Relaxed surfaces of TiGeSi (Cmcm)

Miller indices refer to the conventional cell with roughly a = 3.6 Å, b = 14.1 Å, c = 3.6 Å. A slab's termination, or an adsorbate's site, needn't be the most stable one. Unless it was free, the lattice is the bulk crystal's, which may come from another functional.

A (010) slab with Ge4 beyond the crystal's formula (12 Ge, 8 Si and 8 Ti atoms), relaxed in r2SCAN:
28
Lattice="3.6084 0 0 0 7.1509 0 0 0 30.5718" pbc="T T F"
Ge 2.706 4.057 7.272
Ge 2.706 6.67 7.272
Ge 0.902 0.003 8.942
Ge 0.902 3.572 8.942
Ti 2.706 1.788 9.766
Ti 2.706 5.363 9.826
Si 2.706 0.004 11.746
Si 0.902 1.788 11.749
Si 2.706 3.572 11.746
Si 0.902 5.363 11.773
Ti 0.902 0.004 13.773
Ti 0.902 3.571 13.773
Ge 2.706 1.788 14.381
Ge 2.706 5.363 14.383
Ge 0.902 1.788 16.191
Ge 0.902 5.363 16.189
Ti 2.706 0.004 16.799
Ti 2.706 3.571 16.799
Si 0.902 0.004 18.826
Si 2.706 1.788 18.823
Si 0.902 3.572 18.826
Si 2.706 5.363 18.799
Ti 0.902 5.363 20.745
Ti 0.902 1.788 20.806
Ge 2.706 0.003 21.63
Ge 2.706 3.572 21.63
Ge 0.902 4.057 23.3
Ge 0.902 6.67 23.3

A (010) slab (4 Ge, 4 Si and 4 Ti atoms), relaxed in r2SCAN:
12
Lattice="3.5755 0 0 0 3.6084 0 0 0 26.9983" pbc="T T F"
Ge 0 0.902 7.423
Ti 1.788 2.706 8.011
Si 1.788 0.902 9.98
Si 0 2.706 9.978
Ti 0 0.902 11.982
Ge 1.788 2.706 12.604
Ge 1.788 0.902 14.395
Ti 0 2.706 15.017
Si 0 0.902 17.02
Si 1.788 2.706 17.018
Ti 1.788 0.902 18.987
Ge 0 2.706 19.575

A (010) slab with Ge2 beyond the crystal's formula (10 Ge, 8 Si and 8 Ti atoms), relaxed in r2SCAN:
26
Lattice="3.5755 0 0 0 7.2168 0 0 0 30.5718" pbc="T T F"
Ge 0 2.706 7.383
Ge 0 0.864 9.03
Ge 0 4.547 9.031
Ti 1.788 2.706 9.788
Ti 1.788 6.314 9.821
Si 0 2.706 11.72
Si 1.788 0.898 11.762
Si 1.788 4.515 11.762
Si 0 6.314 11.783
Ti 0 0.9 13.778
Ti 0 4.512 13.78
Ge 1.788 2.707 14.377
Ge 1.788 6.314 14.386
Ge 1.788 0.903 16.186
Ge 1.788 4.51 16.195
Ti 0 2.705 16.792
Ti 0 6.317 16.794
Si 0 0.903 18.788
Si 1.788 2.702 18.81
Si 1.788 6.319 18.81
Si 0 4.511 18.852
Ti 1.788 0.902 20.751
Ti 1.788 4.511 20.784
Ge 0 2.669 21.541
Ge 0 6.353 21.542
Ge 0 4.511 23.189

A (010) slab with Ge2Si2 beyond the crystal's formula (4 Ge, 4 Si and 2 Ti atoms), relaxed in r2SCAN:
10
Lattice="3.5755 0 0 0 3.6084 0 0 0 25.7199" pbc="T T F"
Ge 0 2.706 7.512
Si 0 0.902 9.321
Si 1.788 2.706 9.344
Ti 1.788 0.902 11.286
Ge 0 2.706 11.969
Ge 0 0.902 13.751
Ti 1.788 2.706 14.434
Si 1.788 0.902 16.376
Si 0 2.706 16.399
Ge 0 0.902 18.208

A (010) slab with Si4Ti2 beyond the crystal's formula (6 Ge, 10 Si and 8 Ti atoms), relaxed in r2SCAN:
24
Lattice="3.5755 0 0 0 7.2168 0 0 0 26.9983" pbc="T T F"
Ge 0 4.511 7.405
Si 0 0.902 7.571
Ti 1.788 2.686 8.011
Ti 1.788 6.335 8.012
Si 1.788 0.902 9.986
Si 0 2.704 9.976
Si 1.788 4.511 9.97
Si 0 6.317 9.976
Ti 0 0.902 11.982
Ti 0 4.51 11.976
Ge 1.788 2.707 12.604
Ge 1.788 6.314 12.605
Ge 1.788 0.903 14.394
Ge 1.788 4.509 14.394
Ti 0 2.707 15.022
Ti 0 6.314 15.016
Si 0 0.9 17.022
Si 1.788 2.706 17.028
Si 0 4.512 17.023
Si 1.788 6.314 17.012
Ti 1.788 0.882 18.986
Ti 1.788 4.53 18.987
Si 0 6.315 19.427
Ge 0 2.706 19.593

A (010) slab with Ge6Ti2 beyond the crystal's formula (8 Ge, 2 Si and 4 Ti atoms), relaxed in r2SCAN:
14
Lattice="3.5755 0 0 0 3.6084 0 0 0 28.7874" pbc="T T F"
Ge 0 0.902 6.938
Ge 1.788 2.706 7.408
Ti 1.788 0.902 9.486
Ge 0 2.706 9.888
Ge 0 0.902 11.758
Ti 1.788 2.706 12.403
Si 1.788 0.902 14.39
Si 0 2.706 14.397
Ti 0 0.902 16.385
Ge 1.788 2.706 17.03
Ge 1.788 0.902 18.899
Ti 0 2.706 19.301
Ge 0 0.902 21.379
Ge 1.788 2.706 21.849
